Relaxed structures from a DFT study of a Si dangling bond (backed by three Si, a model of the Pb1 centre) near the interface of SiO2 on Si(001)

They can include metastable forms and reference structures, such as a clean host or a free molecule. Learned potentials proposed many of the starting structures, and made any amorphous part.

A reaction's end (H9NO86Si166), relaxed in r2SCAN:
262
Lattice="12.1738 0 0 0 12.1738 0 -0.3008 0.1299 29.8115" pbc="T T T"
O 0.99 8.321 0.002
Si 9.399 11.301 0.142
O 3.811 1.376 0.223
O 6 5.687 0.253
Si 2.48 8.943 0.408
Si 2.254 0.932 0.543
Si 7.322 6.749 0.492
O 10.437 10.115 0.486
Si 11.754 7.669 0.646
Si 5.276 1.923 0.735
Si 4.437 5.416 0.71
Si 7.166 10.646 0.725
Si 11.899 3.916 0.75
Si 9.53 3.339 0.912
O 9.947 0.355 1.024
Si 2.333 10.982 1.682
Si 3.549 7.317 1.823
Si 7.246 8.604 1.949
Si 10.925 9.434 1.922
Si 6.117 0.123 1.988
Si 1.103 2.432 1.963
Si 8.382 5.085 1.961
Si 12.111 5.869 2.009
Si 9.667 1.44 2.227
Si 4.78 3.671 2.171
Si 5.351 8.013 3.244
Si 0.527 10.415 3.17
Si 4.171 11.562 3.17
Si 1.782 6.64 3.269
Si 9.069 9.097 3.349
Si 2.881 3.1 3.38
Si 6.672 4.305 3.386
Si 10.221 5.555 3.37
Si 7.828 0.715 3.464
Si 11.576 1.798 3.474
Si 3.534 1.198 4.61
Si 6.003 6.176 4.644
Si 1.137 8.549 4.554
Si 4.758 9.799 4.638
Si 10.876 3.703 4.705
Si 2.366 4.919 4.746
Si 8.454 10.969 4.68
Si -0.047 12.112 4.729
Si 7.215 2.517 4.796
Si 9.667 7.338 4.769
Si 5.343 1.843 6.029
Si 4.212 5.533 6.048
Si 11.531 7.972 6.032
Si 2.937 9.157 5.987
Si 6.602 10.374 6.017
Si 1.769 0.598 6.051
Si 9.072 3.087 6.096
Si 0.517 4.319 6.066
Si 7.807 6.743 6.065
Si 10.268 11.561 6.061
Si 9.674 1.237 7.409
Si 1.141 2.462 7.382
Si 4.781 3.681 7.394
Si 8.433 4.915 7.429
Si -0.07 6.144 7.414
Si 3.571 7.354 7.391
Si 7.208 8.564 7.418
Si 10.884 9.758 7.43
Si 2.356 10.958 7.404
Si 5.992 12.201 7.386
Si 7.827 0.642 8.744
Si 11.495 1.863 8.759
Si 2.958 3.083 8.75
Si 6.603 4.279 8.771
Si 10.271 5.532 8.768
Si 1.758 6.731 8.765
Si 5.392 7.944 8.778
Si 9.045 9.149 8.783
Si 0.53 10.391 8.778
Si 4.177 11.577 8.757
Si -0.074 0.057 10.131
Si 3.563 1.249 10.102
Si 7.235 2.463 10.124
Si 10.897 3.699 10.121
Si 2.374 4.902 10.125
Si 5.987 6.099 10.145
Si 1.124 8.55 10.114
Si 4.787 9.771 10.129
Si 8.437 11.001 10.112
Si 9.637 7.313 10.153
Si 1.747 0.665 11.494
Si 5.393 1.849 11.456
Si 9.062 3.107 11.48
Si 0.568 4.282 11.486
Si 4.17 5.5 11.533
Si 7.814 6.685 11.522
Si 11.478 7.931 11.478
Si 2.95 9.143 11.458
Si 6.612 10.4 11.475
Si 10.259 11.629 11.469
Si 9.679 1.3 12.835
Si -0.033 6.105 12.826
Si 7.188 8.554 12.805
Si 10.832 9.773 12.787
Si 2.332 10.966 12.784
Si 5.996 12.228 12.841
Si 1.186 2.487 12.904
Si 4.807 3.64 12.859
Si 8.445 4.87 12.93
Si 3.531 7.353 12.869
Si 8.99 9.202 14.14
Si 0.5 10.331 14.109
Si 4.14 11.558 14.147
Si 7.829 0.75 14.175
Si 11.496 1.904 14.225
Si 10.355 5.515 14.2
Si 5.372 7.985 14.182
Si 3.051 3.015 14.298
Si 6.578 4.228 14.289
Si 1.736 6.702 14.268
Si -0.1 12.159 15.44
Si 5.975 6.165 15.5
Si 9.724 7.404 15.455
Si 8.367 11.07 15.458
Si 3.589 1.107 15.643
Si 10.921 3.714 15.647
Si 2.506 4.892 15.615
Si 1.05 8.551 15.579
Si 4.772 9.789 15.569
Si 7.152 2.398 15.759
Si 7.942 6.59 16.66
Si 10.279 11.443 16.743
Si 1.775 0.112 16.829
Si 2.829 9.361 16.84
Si 6.436 10.936 16.798
Si 8.89 3.556 16.902
Si 0.678 4.327 16.934
Si 11.252 8.468 16.911
Si 5.539 1.064 17.012
Si 4.307 5.576 17.03
O 8.291 5.066 17.152
O 10.73 9.962 17.282
O 2.32 10.829 17.349
O 0.396 5.792 17.594
H 4.799 4.356 17.739
H 10.034 0.157 17.912
O 7.835 7.628 17.914
O 1.27 0.778 18.229
O 1.023 3.366 18.213
O 3.068 8.432 18.186
O 6.873 10.164 18.197
O 9.237 3.105 18.442
O 11.357 7.851 18.424
Si 4.139 7.301 18.669
Si 11.718 6.345 18.848
Si 7.023 8.677 18.825
O 10.375 5.474 18.995
O 5.534 8.072 18.997
Si 1.581 2.114 19.066
Si 4.605 1.382 19.206
O 3.193 2.226 19.252
Si 9.671 4.157 19.606
O 4.319 12.053 19.794
O 3.699 6.704 20.141
O 5.613 2.162 20.212
O 0.44 6.302 20.175
O 7.852 8.81 20.205
O 8.397 4.651 20.443
O 0.789 1.998 20.476
O 10.758 3.431 20.519
H 2.115 11.054 20.581
O 6.051 5.703 20.799
Si 3.456 11.414 21.033
O 7.998 1.476 21.065
H 2.369 7.992 21.106
O 8.729 11.153 21.119
O 10.591 0.884 21.154
Si 11.535 2.211 21.204
Si 4.692 6.349 21.393
Si 6.556 2.04 21.52
Si 7.264 4.931 21.532
Si 8.132 9.706 21.521
Si 9.106 0.451 21.649
O 4.199 10.095 21.611
Si 0.528 6.91 21.665
O 1.692 8.022 21.79
O 11.283 7.586 22.029
O 6.743 3.522 22.144
O 3.365 0.351 22.212
O 5.066 7.704 22.18
O 6.72 9.838 22.287
O 3.996 5.253 22.353
O 9.199 9.041 22.516
Si 5.23 9.272 22.529
O 5.874 1.08 22.645
O 11.764 2.66 22.742
O 0.775 5.652 22.653
O 7.763 5.861 22.764
Si 4.349 1.14 23.216
O 3.912 2.692 23.193
O 9.952 4.588 23.217
Si 10.392 8.22 23.203
O 8.995 0.544 23.265
Si 3.869 4.238 23.608
Si 10.976 3.519 23.866
Si 8.931 5.664 23.868
O 9.718 7.052 24.118
O 4.955 9.462 24.122
Si 1.061 5.294 24.194
O 11.342 9.12 24.167
O 2.446 4.494 24.318
O 11.26 0.252 24.457
Si 9.809 0.946 24.595
O 4.25 0.456 24.691
O 5.026 4.533 24.715
O 10.059 2.533 24.756
O -0.112 4.321 24.758
O 1.68 12.072 24.907
O 1.119 6.659 25.042
O 4.798 7.087 25.133
O 8.337 5.121 25.263
Si 5.406 8.564 25.388
O 7.03 8.549 25.582
Si 0.21 12.187 25.578
Si 3.053 0.155 25.741
Si 11.191 9.4 25.766
O 9.028 0.46 25.9
Si 4.926 5.657 25.873
O 9.586 9.532 25.933
O -0.207 10.752 26.248
Si 1.069 7.386 26.481
O 2.197 8.551 26.488
Si 8.115 9.301 26.54
O 0.293 1.328 26.563
O 11.809 8.147 26.61
O 2.89 1.454 26.701
O 3.191 11.065 26.742
Si 7.731 5.08 26.755
O 3.664 5.328 26.81
O 6.268 5.801 26.773
O 4.749 9.084 26.777
O 7.461 10.755 26.85
O 7.39 3.571 27.2
Si 3.249 9.529 27.218
Si 8.267 12.117 27.208
Si 1.534 1.958 27.446
O 1.712 3.583 27.578
O 1.356 6.24 27.61
O 7.252 1.052 27.776
Si 2.442 5.028 27.828
O 8.749 5.848 27.755
O 8.336 8.462 27.897
H 5.766 7.368 28.173
Si 7.257 2.533 28.431
O 9.326 11.763 28.377
H 6.239 8.851 28.68
Si 8.793 7.15 28.769
O 3.038 9.364 28.824
O 1.273 1.245 28.878
N 5.876 7.96 28.992
H -0.157 4.281 29.156
O 5.87 2.609 29.277
O 3.099 5.109 29.307
O 10.318 7.388 29.317
H 6.081 10.647 29.274
O 8.544 2.822 29.356
H 4.942 8.141 29.35

A reaction's end (H9NO86Si166), relaxed in r2SCAN:
262
Lattice="12.1738 0 0 0 12.1738 0 -0.3008 0.1299 29.8115" pbc="T T T"
O 0.943 8.329 0.033
O 5.983 6.092 0.118
Si 9.385 11.244 0.133
O 3.855 1.402 0.214
Si 2.447 8.952 0.388
Si 2.3 0.936 0.535
O 10.485 10.139 0.548
Si 4.49 5.562 0.641
Si 5.335 1.927 0.725
Si 7.471 6.635 0.696
Si 11.711 7.685 0.667
Si 7.125 10.551 0.702
Si 11.952 3.932 0.761
O 9.87 0.377 0.949
Si 9.61 3.332 0.926
Si 2.354 10.988 1.675
Si 3.533 7.357 1.819
Si 6.15 0.091 1.97
Si 1.153 2.439 1.955
Si 12.118 5.884 2.014
Si 7.245 8.589 1.999
Si 10.94 9.441 1.979
Si 4.844 3.749 2.078
Si 8.438 4.992 2.06
Si 9.688 1.411 2.208
Si 0.56 10.422 3.188
Si 4.196 11.564 3.159
Si 2.948 3.145 3.328
Si 1.79 6.657 3.271
Si 5.338 8.01 3.258
Si 11.61 1.779 3.446
Si 6.664 4.295 3.424
Si 10.269 5.565 3.419
Si 9.077 9.098 3.382
Si 7.849 0.703 3.454
Si 3.566 1.222 4.576
Si 1.157 8.556 4.568
Si 4.77 9.809 4.645
Si 10.897 3.674 4.702
Si 2.385 4.925 4.73
Si 6.006 6.184 4.661
Si 8.467 10.974 4.697
Si -0.022 12.116 4.736
Si 7.231 2.493 4.803
Si 9.682 7.347 4.801
Si 1.801 0.618 6.034
Si 5.354 1.838 6.031
Si 11.553 7.978 6.046
Si 2.955 9.162 5.997
Si 6.613 10.376 6.027
Si 9.087 3.079 6.096
Si 0.541 4.309 6.055
Si 4.218 5.531 6.056
Si 7.816 6.741 6.079
Si 10.289 11.565 6.066
Si 9.688 1.235 7.415
Si 1.161 2.462 7.383
Si 4.793 3.677 7.395
Si 8.447 4.908 7.43
Si -0.051 6.135 7.408
Si 3.586 7.356 7.397
Si 7.221 8.566 7.426
Si 10.9 9.763 7.438
Si 2.375 10.973 7.398
Si 6.002 12.2 7.394
Si 7.839 0.642 8.748
Si 11.511 1.864 8.759
Si 2.973 3.082 8.755
Si 6.615 4.274 8.772
Si 10.287 5.527 8.764
Si 1.771 6.728 8.765
Si 5.405 7.943 8.784
Si 9.059 9.15 8.787
Si 0.549 10.4 8.777
Si 4.188 11.578 8.764
Si -0.061 0.059 10.133
Si 3.574 1.249 10.108
Si 7.245 2.461 10.128
Si 10.91 3.697 10.121
Si 2.388 4.901 10.128
Si 6.001 6.095 10.147
Si 9.651 7.309 10.149
Si 1.136 8.551 10.108
Si 4.797 9.769 10.132
Si 8.447 11.001 10.115
Si 1.758 0.664 11.498
Si 5.403 1.847 11.46
Si 9.074 3.106 11.48
Si 0.58 4.28 11.486
Si 4.183 5.498 11.535
Si 7.828 6.682 11.522
Si 11.491 7.929 11.473
Si 2.96 9.139 11.458
Si 6.622 10.398 11.477
Si 10.27 11.629 11.469
Si 9.688 1.299 12.835
Si -0.024 6.104 12.825
Si 7.197 8.55 12.803
Si 10.84 9.769 12.782
Si 2.341 10.962 12.783
Si 6.005 12.224 12.843
Si 1.195 2.486 12.906
Si 4.816 3.639 12.862
Si 8.456 4.867 12.932
Si 3.541 7.349 12.87
Si 8.998 9.2 14.136
Si 0.507 10.325 14.103
Si 4.148 11.553 14.146
Si 7.838 0.748 14.175
Si 11.504 1.903 14.224
Si 10.365 5.513 14.201
Si 5.381 7.981 14.181
Si 3.058 3.013 14.299
Si 6.587 4.227 14.29
Si 1.744 6.697 14.267
Si -0.095 12.153 15.43
Si 5.981 6.163 15.503
Si 9.728 7.403 15.451
Si 8.375 11.067 15.455
Si 3.596 1.102 15.64
Si 10.928 3.711 15.649
Si 2.509 4.888 15.617
Si 1.055 8.547 15.575
Si 4.78 9.784 15.568
Si 7.157 2.393 15.758
Si 7.947 6.59 16.662
Si 10.287 11.442 16.739
Si 1.779 0.105 16.819
Si 2.833 9.356 16.835
Si 6.446 10.929 16.797
Si 8.894 3.553 16.899
Si 0.684 4.323 16.94
Si 11.255 8.465 16.907
Si 5.545 1.053 17.008
Si 4.31 5.57 17.029
O 8.298 5.065 17.146
O 10.74 9.962 17.277
O 2.328 10.825 17.341
O 0.398 5.785 17.602
H 4.802 4.349 17.737
H 10.045 0.158 17.906
O 7.845 7.624 17.92
O 1.258 0.769 18.212
O 1.034 3.359 18.214
O 3.064 8.424 18.179
O 6.887 10.159 18.195
O 9.232 3.101 18.439
O 11.349 7.846 18.417
Si 4.138 7.297 18.664
Si 7.024 8.671 18.826
Si 11.713 6.342 18.85
O 10.373 5.467 19
O 5.532 8.072 18.976
Si 1.579 2.096 19.06
Si 4.607 1.356 19.202
O 3.191 2.193 19.248
Si 9.668 4.149 19.606
O 4.335 12.023 19.789
O 3.705 6.707 20.138
O 5.613 2.149 20.198
O 0.431 6.316 20.178
O 7.827 8.796 20.219
O 8.397 4.639 20.447
O 0.782 1.972 20.465
O 10.758 3.413 20.507
H 2.138 10.997 20.554
O 6.056 5.707 20.8
Si 3.464 11.386 21.026
O 10.577 0.863 21.137
O 7.992 1.471 21.068
H 2.401 7.938 21.12
O 8.7 11.14 21.107
Si 11.526 2.186 21.19
Si 4.692 6.347 21.394
Si 6.546 2.03 21.513
Si 7.261 4.922 21.534
Si 8.119 9.693 21.533
Si 9.093 0.432 21.639
Si 0.537 6.901 21.676
O 4.213 10.096 21.653
O 1.732 7.979 21.811
O 6.728 3.513 22.136
O 11.32 7.619 22.06
O 3.338 0.349 22.177
O 5.06 7.696 22.194
O 3.987 5.239 22.332
O 6.723 9.814 22.329
O 9.208 9.038 22.509
O 5.854 1.067 22.628
O 0.752 5.614 22.635
Si 5.229 9.256 22.575
O 11.755 2.632 22.727
O 7.762 5.843 22.771
Si 4.324 1.127 23.188
O 3.887 2.677 23.16
O 9.961 4.58 23.2
Si 10.393 8.227 23.219
O 8.992 0.508 23.257
Si 3.862 4.221 23.585
Si 10.97 3.495 23.848
Si 8.944 5.653 23.862
O 9.724 7.042 24.108
Si 1.047 5.26 24.176
O 11.289 9.141 24.218
O 4.953 9.429 24.17
O 2.443 4.483 24.3
O 11.276 0.242 24.432
Si 9.821 0.922 24.572
O 4.221 0.431 24.655
O 10.04 2.514 24.727
O -0.111 4.274 24.748
O 5.032 4.497 24.679
O 1.65 12.015 24.907
O 1.069 6.629 25.015
O 4.799 7.041 25.111
O 8.381 5.114 25.269
Si 5.401 8.506 25.427
O 7.025 8.513 25.607
Si 0.188 12.163 25.587
Si 3.036 12.277 25.71
Si 11.162 9.375 25.825
O 9.089 0.421 25.897
Si 4.936 5.614 25.85
O 9.566 9.423 26.072
O -0.265 10.753 26.282
O 2.22 8.501 26.399
Si 1.077 7.357 26.452
O 0.276 1.309 26.569
O 11.833 8.13 26.637
Si 8.055 9.277 26.607
O 2.859 1.411 26.661
Si 7.743 5.083 26.746
O 6.269 5.745 26.744
O 3.218 10.995 26.677
O 3.664 5.257 26.76
O 4.752 8.978 26.841
O 7.454 10.774 26.807
O 7.459 3.56 27.191
Si 3.238 9.466 27.194
Si 8.337 12.076 27.203
Si 1.532 1.935 27.437
H 5.302 0.475 27.61
O 1.735 3.556 27.606
O 1.375 6.214 27.583
O 7.401 1.052 27.823
Si 2.467 5.012 27.809
O 8.719 5.896 27.759
H 4.636 0.534 27.926
O 8.148 8.483 28.014
Si 7.355 2.546 28.437
O 9.371 11.633 28.358
H 5.457 11.037 28.611
Si 8.723 7.169 28.798
O 2.893 9.346 28.765
H 5.847 9.45 28.753
O 1.308 1.214 28.873
H -0.137 4.31 29.161
O 5.968 2.611 29.288
O 8.636 2.897 29.344
O 3.163 5.164 29.269
O 10.245 7.449 29.347
N 5.707 10.309 29.264

A reaction's end (H9NO86Si166), relaxed in HSE06:
262
Lattice="12.1738 0 0 0 12.1738 0 -0.3008 0.1299 29.8115" pbc="T T T"
O 0.959 8.31 0.042
H 5.681 7.958 0.085
Si 9.425 11.266 0.149
O 3.848 1.339 0.268
O 6.125 5.755 0.32
Si 2.448 8.972 0.378
O 10.474 10.098 0.506
Si 2.286 0.91 0.562
Si 4.524 5.468 0.69
Si 11.732 7.657 0.67
Si 7.196 10.575 0.709
Si 5.312 1.89 0.761
Si 11.939 3.896 0.792
Si 7.555 6.521 0.77
Si 9.601 3.276 0.952
O 9.947 0.311 1.053
Si 2.337 10.969 1.712
Si 3.557 7.331 1.778
Si 6.15 0.063 1.991
Si 1.143 2.41 1.989
Si 12.135 5.859 2.027
Si 7.258 8.553 1.97
Si 10.937 9.424 1.951
Si 4.816 3.682 2.146
Si 8.498 4.926 2.152
Si 9.697 1.386 2.262
Si 5.344 7.994 3.242
Si 0.543 10.402 3.198
Si 4.192 11.54 3.177
Si 1.821 6.637 3.26
Si 2.925 3.102 3.379
Si 6.662 4.262 3.45
Si 9.079 9.082 3.368
Si 7.841 0.681 3.481
Si 11.614 1.769 3.491
Si 10.319 5.538 3.468
Si 3.565 1.188 4.606
Si 1.161 8.531 4.56
Si 4.776 9.781 4.646
Si 10.925 3.657 4.75
Si 2.391 4.913 4.744
Si 6.014 6.169 4.657
Si 8.469 10.947 4.703
Si 7.233 2.472 4.83
Si 9.689 7.338 4.801
Si -0.026 12.089 4.756
Si 5.355 1.816 6.048
Si 11.561 7.964 6.046
Si 2.957 9.139 5.992
Si 6.615 10.352 6.03
Si 1.8 0.585 6.052
Si 9.094 3.063 6.112
Si 0.562 4.298 6.085
Si 4.228 5.518 6.058
Si 7.822 6.728 6.075
Si 10.285 11.543 6.077
Si 9.692 1.216 7.421
Si 1.174 2.44 7.392
Si 4.799 3.664 7.397
Si 8.451 4.898 7.431
Si -0.049 6.127 7.416
Si 3.589 7.339 7.396
Si 7.226 8.547 7.427
Si 10.907 9.744 7.442
Si 2.38 10.943 7.404
Si 6.007 12.177 7.398
Si 7.842 0.625 8.748
Si 11.518 1.849 8.757
Si 2.983 3.065 8.757
Si 6.621 4.263 8.768
Si 10.29 5.516 8.763
Si 1.776 6.717 8.765
Si 5.408 7.927 8.781
Si 9.064 9.133 8.785
Si 0.552 10.383 8.779
Si 4.192 11.558 8.763
Si -0.055 0.046 10.127
Si 3.582 1.232 10.102
Si 7.25 2.448 10.12
Si 10.915 3.684 10.113
Si 2.392 4.887 10.121
Si 6.004 6.082 10.14
Si 9.654 7.296 10.147
Si 1.14 8.537 10.106
Si 4.803 9.753 10.128
Si 8.454 10.986 10.109
Si 5.409 1.836 11.45
Si 2.963 9.129 11.448
Si 1.762 0.655 11.488
Si 9.079 3.093 11.467
Si 0.584 4.267 11.475
Si 4.186 5.486 11.524
Si 7.83 6.668 11.512
Si 11.494 7.918 11.465
Si 6.628 10.388 11.465
Si 10.276 11.62 11.46
Si 9.695 1.291 12.823
Si 4.817 3.627 12.848
Si -0.019 6.091 12.808
Si 7.203 8.54 12.784
Si 10.846 9.762 12.768
Si 2.344 10.953 12.767
Si 6.013 12.216 12.828
Si 1.199 2.477 12.894
Si 8.458 4.853 12.915
Si 3.544 7.338 12.852
Si 9.002 9.195 14.113
Si 0.512 10.319 14.088
Si 4.152 11.552 14.12
Si 7.843 0.742 14.159
Si 11.508 1.898 14.212
Si 10.369 5.501 14.176
Si 1.748 6.688 14.246
Si 5.385 7.975 14.154
Si 3.06 3.007 14.286
Si 6.589 4.212 14.269
Si 9.736 7.394 15.416
Si 8.381 11.06 15.433
Si -0.09 12.147 15.416
Si 5.986 6.154 15.466
Si 4.785 9.784 15.53
Si 3.597 1.094 15.618
Si 10.932 3.71 15.633
Si 2.512 4.887 15.6
Si 1.064 8.538 15.551
Si 7.156 2.385 15.739
Si 7.952 6.583 16.617
Si 10.293 11.424 16.717
Si 1.785 0.097 16.803
Si 2.847 9.353 16.799
Si 6.445 10.927 16.762
Si 8.893 3.551 16.876
Si 0.689 4.32 16.926
Si 11.263 8.448 16.873
Si 5.541 1.045 16.986
Si 4.322 5.568 16.996
O 8.297 5.061 17.103
O 10.749 9.943 17.237
O 2.335 10.815 17.306
O 0.422 5.766 17.621
H 4.81 4.346 17.701
H 10.051 0.128 17.892
O 7.849 7.63 17.86
O 3.101 8.423 18.135
O 1.278 0.751 18.205
O 1.036 3.327 18.173
O 6.876 10.152 18.155
O 9.217 3.106 18.418
O 11.351 7.83 18.381
Si 4.164 7.295 18.629
Si 11.708 6.336 18.841
Si 7.043 8.669 18.784
Si 1.581 2.087 19.043
O 10.371 5.456 18.966
O 5.561 8.053 18.96
Si 4.599 1.35 19.186
O 3.192 2.199 19.23
Si 9.662 4.149 19.584
O 4.304 12.028 19.775
O 3.712 6.702 20.093
O 5.619 2.122 20.181
O 0.379 6.325 20.196
O 7.887 8.806 20.151
O 0.774 1.982 20.444
O 8.403 4.654 20.431
O 10.747 3.407 20.484
H 2.091 11.062 20.576
O 6.056 5.697 20.789
Si 3.436 11.414 21.023
O 10.583 0.873 21.147
O 7.985 1.434 21.058
H 2.351 7.97 21.079
O 8.759 11.129 21.108
Si 11.525 2.198 21.181
Si 4.689 6.348 21.355
Si 6.548 2.014 21.497
Si 7.262 4.915 21.518
Si 8.128 9.692 21.481
Si 9.105 0.428 21.646
O 4.16 10.097 21.618
Si 0.494 6.946 21.677
O 1.675 8.039 21.758
O 6.742 3.499 22.099
O 5.048 7.702 22.146
O 11.277 7.653 22.066
O 3.353 0.376 22.177
O 6.691 9.843 22.182
O 3.965 5.256 22.293
O 9.141 9.016 22.521
Si 5.221 9.267 22.492
O 5.854 1.08 22.632
O 11.745 2.653 22.715
O 0.735 5.693 22.666
O 7.748 5.82 22.768
Si 4.327 1.162 23.19
O 3.918 2.717 23.167
O 9.949 4.584 23.214
Si 10.341 8.231 23.231
O 8.984 0.524 23.26
Si 3.855 4.266 23.566
Si 10.966 3.503 23.849
Si 8.918 5.642 23.871
O 9.684 7.037 24.114
O 5.007 9.457 24.084
Si 1.041 5.291 24.19
O 11.233 9.143 24.232
O 2.43 4.502 24.268
O 11.218 0.253 24.499
Si 9.771 0.942 24.599
O 5.016 4.614 24.646
O 4.199 0.486 24.662
O 10.032 2.528 24.733
O -0.114 4.29 24.738
O 1.613 12.15 24.87
O 1.095 6.626 25.076
O 4.762 7.146 25.219
O 8.348 5.099 25.275
Si 5.385 8.623 25.412
Si 0.174 12.198 25.61
Si 2.989 0.214 25.7
O 7 8.571 25.665
Si 11.159 9.387 25.839
O 8.983 0.464 25.903
Si 4.912 5.678 25.862
O 9.568 9.455 26.124
O -0.232 10.754 26.269
Si 1.089 7.376 26.501
O 2.211 8.537 26.466
O 0.27 1.319 26.622
O 11.834 8.141 26.644
O 2.86 1.515 26.663
O 4.688 9.291 26.7
Si 8.063 9.281 26.67
O 3.047 11.131 26.698
Si 7.72 5.072 26.756
O 3.653 5.253 26.758
O 6.256 5.761 26.752
O 7.46 10.762 26.927
O 7.417 3.565 27.233
Si 3.17 9.606 27.191
Si 8.281 12.117 27.241
Si 1.527 1.972 27.47
O 1.704 3.594 27.648
O 1.404 6.247 27.64
O 7.29 1.055 27.834
Si 2.483 5.027 27.839
O 8.713 5.867 27.762
O 8.186 8.441 28.044
O 9.359 11.765 28.395
Si 7.287 2.539 28.467
H 5.66 7.332 28.479
H 5.342 8.921 28.523
Si 8.751 7.121 28.817
O 2.824 9.582 28.775
O 1.317 1.24 28.9
N 5.095 8.036 28.932
H -0.146 4.262 29.193
O 5.906 2.601 29.317
O 3.222 5.119 29.281
H 6.106 10.588 29.27
O 8.567 2.853 29.394
O 10.274 7.392 29.356
